Relaxed surfaces of CY2 (R-3m)

Miller indices refer to the conventional cell with roughly a = 3.6 Å, c = 18.0 Å. A slab's termination, or an adsorbate's site, needn't be the most stable one. Unless it was free, the lattice is the bulk crystal's, which may come from another functional.

A (0001) slab (3 C and 6 Y atoms, net moment 2.6 μB), relaxed in r2SCAN+D4:
9
Lattice="3.6106 0 0 -1.8053 3.1269 0 0 0 30.1969" pbc="T T F"
Y 0 0 7.665
C 0 2.085 8.982
Y 1.805 1.042 10.333
Y 0 2.085 13.757
C 1.805 1.042 15.098
Y 0 0 16.44
Y 1.805 1.042 19.864
C 0 0 21.215
Y 0 2.085 22.532

A (10-14) slab (4 C and 8 Y atoms, net moment 0.9 μB), relaxed in r2SCAN+D4:
12
Lattice="3.6106 0 0 0 7.3952 0 0 0 23.2581" pbc="T T F"
Y 0 3.945 7.721
C 1.805 5.503 7.941
Y 0 7.219 7.922
Y 1.805 5.665 10.317
C 0 7.37 10.341
Y 1.805 1.682 10.416
Y 0 0.081 12.842
C 1.805 1.788 12.917
Y 0 3.493 12.941
Y 1.805 1.939 15.336
C 0 3.655 15.317
Y 1.805 5.213 15.537

A (10-11) slab (4 C and 8 Y atoms, net moment 2.4 μB), relaxed in r2SCAN+D4:
12
Lattice="3.6106 0 0 -1.8053 6.1963 0 0 0 26.1508" pbc="T T F"
Y 0 4.609 7.761
C 1.805 5.922 8.577
Y 1.805 1.352 9.184
Y 1.805 5.132 10.81
C 1.805 0.485 11.54
Y 0 1.991 12.299
Y 0 5.783 13.852
C 0 1.093 14.61
Y 1.805 2.642 15.341
Y 0 0.226 16.966
C 1.805 1.852 17.574
Y 0 3.165 18.39

A (1 0 -1 10) slab (7 C and 14 Y atoms, net moment 2.5 μB), relaxed in r2SCAN+D4:
21
Lattice="3.6106 0 0 0 12.0807 0 0 0 26.0447" pbc="T T F"
Y 0 6.749 7.796
C 1.805 5.227 8.542
Y 0 3.714 8.978
Y 1.805 9.521 9.219
C 0 7.996 9.865
Y 1.805 6.404 10.617
Y 0 0.215 10.815
C 1.805 10.711 11.372
Y 0 9.14 12.059
Y 1.805 2.872 12.392
C 0 1.29 13.022
Y 1.805 11.788 13.653
Y 0 5.521 13.986
C 1.805 3.949 14.672
Y 0 2.364 15.23
Y 1.805 8.256 15.428
C 0 6.664 16.18
Y 1.805 5.139 16.825
Y 0 10.946 17.067
C 1.805 9.433 17.503
Y 0 7.911 18.249

A (0 1 -1 11) slab (7 C and 14 Y atoms, net moment 3.5 μB), relaxed in r2SCAN+D4:
21
Lattice="3.6106 0 0 1.8053 12.9907 0 0 0 27.4674" pbc="T T F"
Y 3.611 2.434 7.959
Y 3.611 12.514 9.134
C 1.805 1.904 9.309
Y 1.805 9.72 10.546
C 1.805 12.224 10.8
Y 3.611 1.694 11.076
Y 3.611 6.917 12.055
C 3.611 9.408 12.186
Y 3.611 11.889 12.477
Y 1.805 4.179 13.609
C 1.805 6.664 13.734
Y 1.805 9.148 13.858
Y 3.611 1.438 14.991
C 3.611 3.92 15.282
Y 3.611 6.41 15.412
Y 3.611 11.633 16.392
C 1.805 1.103 16.668
Y 1.805 3.607 16.921
C 1.805 11.423 18.158
Y 3.611 0.813 18.333
Y 3.611 10.893 19.508

A (10-17) slab (6 C and 12 Y atoms, net moment 3.4 μB), relaxed in r2SCAN+D4:
18
Lattice="3.6106 0 0 -1.8053 9.5152 0 0 0 26.0535" pbc="T T F"
Y 0 8.592 7.755
C 1.805 6.952 8.238
Y 0 5.391 8.43
Y 0 1.588 9.648
C 0 9.446 10.009
Y 1.805 7.774 10.474
Y 1.805 3.996 11.656
C 0 2.314 12.013
Y 1.805 0.678 12.377
Y 0 6.365 13.677
C 1.805 4.728 14.041
Y 0 3.047 14.397
Y 1.805 8.784 15.579
C 0 7.112 16.044
Y 1.805 5.455 16.406
Y 1.805 1.651 17.624
C 0 0.09 17.815
Y 0 7.965 18.299

A (20-25) slab (8 C and 16 Y atoms, net moment 3.7 μB), relaxed in r2SCAN+D4:
24
Lattice="3.6106 0 0 -1.8053 13.2812 0 0 0 26.2317" pbc="T T F"
Y 0 4.401 7.822
C 1.805 5.889 8.31
Y 0 7.565 8.625
Y 0 11.585 9.109
C 1.805 13.042 9.633
Y 1.805 1.491 9.848
Y 1.805 5.553 10.67
C 0 7.234 11.015
Y 1.805 8.892 11.418
Y 1.805 12.813 11.986
C 1.805 1.192 12.358
Y 0 2.827 12.749
Y 0 6.881 13.483
C 1.805 8.516 13.874
Y 0 10.176 14.245
Y 1.805 0.816 14.813
C 0 2.474 15.216
Y 1.805 4.155 15.561
Y 1.805 8.217 16.383
C 0 9.947 16.599
Y 1.805 11.405 17.123
Y 0 2.143 17.607
C 1.805 3.819 17.921
Y 0 5.307 18.41

A (01-18) slab (6 C and 12 Y atoms, net moment 5.6 μB), relaxed in r2SCAN+D4:
18
Lattice="3.6106 0 0 0 10.3361 0 0 0 27.9335" pbc="T T F"
Y 0 3.168 7.982
C 1.805 2.77 9.376
Y 1.805 0.382 9.493
C 0 0.302 11.171
Y 0 2.776 11.152
Y 0 8.117 11.292
Y 1.805 0.194 12.888
C 1.805 8.029 12.941
Y 1.805 5.561 13.263
Y 0 8.036 14.671
Y 0 3.067 15.046
C 0 5.568 14.993
Y 1.805 5.48 16.642
Y 1.805 0.485 16.782
C 1.805 2.959 16.763
Y 0 2.879 18.441
C 0 0.491 18.558
Y 1.805 0.093 19.952

A (1 1 -2 12) slab (9 C and 18 Y atoms, net moment 5.9 μB), relaxed in r2SCAN+D4:
27
Lattice="6.2537 0 0 2.0846 9.458 0 0 0 26.6739" pbc="T T F"
Y 6.46 3.293 7.801
Y 3.138 1.655 8.846
C 2.11 3.668 8.931
Y 3.971 4.836 9.495
C 5.232 2.67 9.725
Y 6.279 0.358 9.967
C 2.072 1.132 11.008
Y 1.018 3.451 10.956
Y 5.209 8.372 11.156
Y 4.164 2.069 11.987
C 7.289 9.26 12.115
Y 2.099 7.016 12.339
Y 1.055 0.677 13.197
C 4.169 7.889 13.337
Y 5.199 5.643 13.477
Y 6.239 8.762 14.335
C 7.303 6.518 14.558
Y 2.09 4.251 14.687
Y 3.129 7.406 15.518
Y 5.236 2.869 15.718
C 4.182 5.188 15.666
Y 6.228 5.962 16.707
C 1.021 3.65 16.949
Y 2.283 1.484 17.179
C 4.144 2.652 17.742
Y 3.116 4.666 17.828
Y 6.047 3.027 18.873

A (01-15) slab (5 C and 10 Y atoms, net moment 3.7 μB), relaxed in r2SCAN+D4:
15
Lattice="3.6106 0 0 1.8053 8.0291 0 0 0 28.1407" pbc="T T F"
Y 3.611 3.756 7.808
C 1.805 3.832 9.265
Y 1.805 1.568 10.025
Y 3.611 4.332 10.97
C 3.611 1.947 11.652
Y 1.805 7.586 12.431
Y 1.805 2.299 13.359
C 3.611 7.94 14.07
Y 3.611 5.552 14.782
Y 3.611 0.265 15.709
C 1.805 5.905 16.489
Y 1.805 3.519 17.17
Y 3.611 6.283 18.116
C 3.611 4.019 18.876
Y 1.805 4.095 20.332

A (31-42) slab (12 C and 24 Y atoms, net moment 0.8 μB), relaxed in r2SCAN+D4:
36
Lattice="6.4539 0 0 2.4141 12.3755 0 0 0 25.6957" pbc="T T F"
Y 4.779 1.534 7.733
C 6.442 0.193 8.495
Y 4.099 11.041 8.475
Y 3.589 4.826 8.556
C 5.321 3.333 9.102
Y 2.481 8.09 9.372
Y 0.987 1.998 9.507
C 4.268 6.595 9.919
Y 6.338 5.242 10.243
Y 7.849 11.572 10.297
C 3.376 9.995 10.486
Y 5.315 8.534 11.036
Y 4.507 2.516 11.203
C 6.467 1.088 11.701
Y 4.337 11.952 11.947
Y 3.462 5.827 12.007
C 5.469 4.397 12.473
Y 2.462 9.215 12.759
Y 0.962 2.963 12.937
C 4.409 7.781 13.223
Y 5.541 0.226 13.748
Y 6.416 6.352 13.689
C 3.411 11.09 13.995
Y 5.371 9.663 14.492
Y 4.563 3.645 14.659
C 6.502 2.183 15.209
Y 2.029 0.607 15.398
Y 3.54 6.937 15.453
C 5.61 5.583 15.777
Y 2.437 10.181 16.189
Y 0.944 4.088 16.324
C 4.557 8.846 16.594
Y 6.289 7.353 17.14
Y 5.779 1.137 17.221
C 3.436 11.985 17.201
Y 5.099 10.645 17.963

A (13-41) slab (12 C and 24 Y atoms, net moment 5.1 μB), relaxed in r2SCAN+D4:
36
Lattice="8.2296 0 0 -0.4829 9.6729 0 0 0 26.1107" pbc="T T F"
Y 3.744 3.324 7.78
Y 1.218 5.745 8.593
C 5.738 2.717 8.672
Y 7.966 2.1 8.832
C 3.371 5.066 9.277
Y 7.094 8.302 9.375
Y 5.779 4.662 9.907
C 0.998 7.536 10.097
Y 5.1 1.273 10.32
C 7.498 0.602 10.7
Y 3.365 7.077 10.654
Y 2.733 3.784 11.194
Y 1.067 9.645 11.41
C 5.066 3.247 11.904
Y 0.34 6.345 12.032
Y 7.388 2.609 12.368
C 2.689 5.766 12.674
Y 6.244 8.947 12.742
Y 4.98 5.206 13.369
C 0.305 8.387 13.437
Y 4.318 1.871 13.743
Y 2.655 7.808 14.079
C 6.641 1.233 14.207
Y 1.927 4.508 14.701
Y 0.745 0.695 14.916
C 4.209 3.878 15.411
Y 7.859 7.076 15.457
Y 6.607 3.207 15.791
C 1.997 6.617 16.014
Y 5.445 9.49 16.204
Y 4.13 5.851 16.736
C -0.376 9.086 16.834
Y 3.74 2.38 17.279
C 5.969 1.763 17.439
Y 1.777 8.408 17.517
Y 7.963 1.156 18.331

A (1 2 -3 14) slab (12 C and 24 Y atoms, net moment 3.9 μB), relaxed in r2SCAN+D4:
36
Lattice="8.2296 0 0 0 9.5527 0 0 0 27.3303" pbc="T T F"
Y 2.842 3.228 8.633
Y 5.034 0.15 8.689
Y 2.131 6.941 9.419
C 4.322 7.665 9.415
C 3.468 1.38 9.841
Y 5.126 5.603 9.852
Y 1.185 0.689 10.334
C 2.824 4.767 10.419
Y 0.416 4.095 11.131
Y 4.118 8.847 11.397
C 1.8 8.179 11.48
Y 3.498 2.752 11.812
Y 7.771 7.497 12.013
C 1.096 2.046 12.305
Y 2.652 6.103 12.61
Y 6.992 1.377 12.941
C 0.368 5.46 13.198
Y 1.76 9.532 13.629
Y 6.296 4.797 13.701
C 7.688 8.869 14.132
Y 1.064 3.399 14.39
Y 5.404 8.226 14.72
C 6.96 2.73 15.025
Y 0.285 6.832 15.318
Y 4.558 2.024 15.519
C 6.256 6.15 15.85
Y 3.937 5.482 15.933
Y 7.64 0.682 16.199
C 5.232 0.01 16.911
Y 6.871 4.088 16.996
C 4.588 3.396 17.49
Y 2.93 8.726 17.479
C 3.734 6.664 17.916
Y 5.925 7.388 17.911
Y 3.022 4.627 18.642
Y 5.214 1.548 18.698

A (12-32) slab (9 C and 18 Y atoms, net moment 2.9 μB), relaxed in r2SCAN+D4:
27
Lattice="7.3952 0 0 -2.1068 7.9553 0 0 0 25.8014" pbc="T T F"
Y 3.144 2.864 7.749
C 3.39 4.964 8.587
Y 3.499 7.272 8.709
Y -0.405 7.753 8.864
C 1.844 2.083 9.485
Y 5.161 4.707 10.023
Y 1.721 4.522 10.114
C 5.244 7.21 10.387
Y 0.058 1.622 11.07
Y 3.482 1.808 11.19
C 3.522 4.213 11.853
Y 3.559 6.633 12.291
Y -0.425 6.844 12.26
C 1.763 1.286 12.901
Y 1.844 3.683 13.542
Y 5.255 3.894 13.51
C 5.292 6.314 13.948
Y 0.044 0.765 14.611
Y 3.468 0.951 14.731
C 3.57 3.318 15.414
Y -0.302 6.005 15.687
Y 3.653 5.821 15.778
C 1.682 0.489 16.317
Y 1.823 2.775 16.938
Y 5.315 3.255 17.092
C 5.425 5.564 17.214
Y -1.725 7.663 18.053

A (13-44) slab (12 C and 24 Y atoms, net moment 6.7 μB), relaxed in r2SCAN+D4:
36
Lattice="7.3952 0 0 -0.344 10.9432 0 0 0 26.3079" pbc="T T F"
Y 3.278 2.697 7.813
Y 1.417 10.424 8.61
C 3.457 4.688 8.834
Y 3.565 6.974 9.143
C 1.957 1.698 9.409
Y 7.117 7.432 9.411
C -0.077 9.666 10.219
Y 1.764 4.106 10.289
Y 5.217 4.331 10.274
C 5.295 6.784 10.826
Y 0.128 1.074 10.914
Y 3.523 1.326 11.179
Y 5.418 9.084 11.713
C 3.528 3.662 12.015
Y 1.451 9.222 11.981
Y 3.568 6.038 12.661
Y 7.007 6.238 12.684
C 1.783 0.669 12.774
C 7.031 8.542 13.534
Y 1.807 2.974 13.624
Y 5.246 3.174 13.647
C 5.286 5.55 14.293
Y 7.019 10.933 14.327
Y 3.396 0.128 14.595
Y 5.291 7.886 15.129
Y 1.291 8.138 15.393
C 3.519 2.428 15.482
Y 3.597 4.881 16.033
Y 7.05 5.105 16.019
C 1.152 10.489 16.089
Y 1.697 1.78 16.897
C 6.857 7.514 16.899
Y 5.249 2.237 17.165
C 5.357 4.524 17.474
Y 7.053 9.73 17.697
Y 5.536 6.514 18.495

A (01-12) slab (6 C and 12 Y atoms, net moment 0.6 μB), relaxed in r2SCAN+D4:
18
Lattice="3.6106 0 0 0 6.4539 0 0 0 32.9351" pbc="T T F"
Y 0 3.392 7.811
C 1.805 4.384 8.916
Y 0 5.738 10.07
Y 1.805 2.879 10.757
C 0 4.069 11.959
Y 1.805 5.169 13.262
Y 0 2.296 13.677
C 1.805 3.341 14.971
Y 0 4.367 16.322
Y 1.805 1.471 16.613
C 0 2.498 17.964
Y 1.805 3.542 19.258
Y 0 0.669 19.673
C 1.805 1.769 20.976
Y 0 2.959 22.178
Y 1.805 0.1 22.865
C 0 1.454 24.019
Y 1.805 2.446 25.124

A (21-31) slab (9 C and 18 Y atoms, net moment 5.2 μB), relaxed in r2SCAN+D4:
27
Lattice="6.4539 0 0 -3.0299 9.0595 0 0 0 25.3488" pbc="T T F"
Y 4.814 1.542 7.691
Y -1.299 7.712 8.219
C 0.003 0.129 8.351
Y 3.562 4.704 8.806
C 5.334 3.19 9.24
Y 0.99 1.829 9.543
C -2.037 6.473 10.135
Y 2.43 8.043 10.074
Y -0.093 4.982 10.558
Y 4.506 2.195 11.245
C 0.021 0.743 11.637
Y -1.094 8.271 11.767
Y 3.484 5.458 12.302
C -1.01 3.979 12.674
Y 0.95 2.5 13.047
Y 2.498 8.747 13.582
C -2.041 7.215 13.712
Y -0.072 5.763 14.103
Y 4.527 2.976 14.791
C 0.017 1.485 15.214
Y -1.026 8.975 15.275
Y 3.444 6.129 15.806
C -0.9 4.768 16.109
Y 0.872 3.254 16.543
C -2.023 7.829 16.998
Y 5.733 0.247 17.13
Y -0.38 6.417 17.658

A (11-23) slab (6 C and 12 Y atoms, net moment 1.6 μB), relaxed in r2SCAN+D4:
18
Lattice="6.2537 0 0 -1.0423 6.3692 0 0 0 24.7162" pbc="T T F"
Y 0.181 4.737 7.685
Y 5.034 0.645 8.323
C 2.091 5.715 8.411
Y 3.173 3.999 9.451
C 5.22 5.391 9.627
Y 2.067 0.299 10.219
Y 0.013 3.56 11.077
C 2.089 4.799 11.605
Y 4.148 6.142 11.834
Y 3.148 3.014 12.882
C 5.207 4.358 13.111
Y 1.029 5.597 13.639
Y 0.018 2.488 14.497
C 2.076 3.766 15.09
Y 4.123 5.158 15.265
C 5.205 3.441 16.305
Y 3.305 2.143 16.393
Y 0.862 4.42 17.031

A (1 2 -3 11) slab (11 C and 22 Y atoms, net moment 4 μB), relaxed in r2SCAN+D4:
33
Lattice="8.2296 0 0 3.9602 8.6932 0 0 0 27.1328" pbc="T T F"
Y 8.971 6.636 8.446
Y 4.307 1.612 8.719
C 7.616 4.989 9.263
Y 5.326 5.204 9.569
Y 7.554 2.77 9.729
C 8.232 8.297 9.816
C 5.174 2.905 10.484
Y 5.968 8.544 10.602
Y 8.147 6.001 11.276
Y 2.778 3.234 11.468
C 5.785 6.337 11.675
Y 5.093 0.702 11.792
Y 3.503 6.631 12.483
C 2.751 1.022 12.577
Y 5.785 4.087 12.711
Y 8.659 1.362 13.337
C 3.477 4.414 13.566
Y 6.525 7.467 13.796
Y 9.399 4.741 14.422
Y 3.452 2.198 14.65
C 4.204 7.806 14.556
Y 10.091 8.126 15.341
C 1.17 2.492 15.458
Y 4.176 5.595 15.664
Y 7.037 2.827 15.857
Y 0.986 0.285 16.531
C 10.011 5.923 16.649
C 6.952 0.532 17.317
Y 7.63 6.058 17.404
Y 9.858 3.625 17.564
C 7.568 3.839 17.87
Y 10.877 7.217 18.414
Y 6.213 2.193 18.687
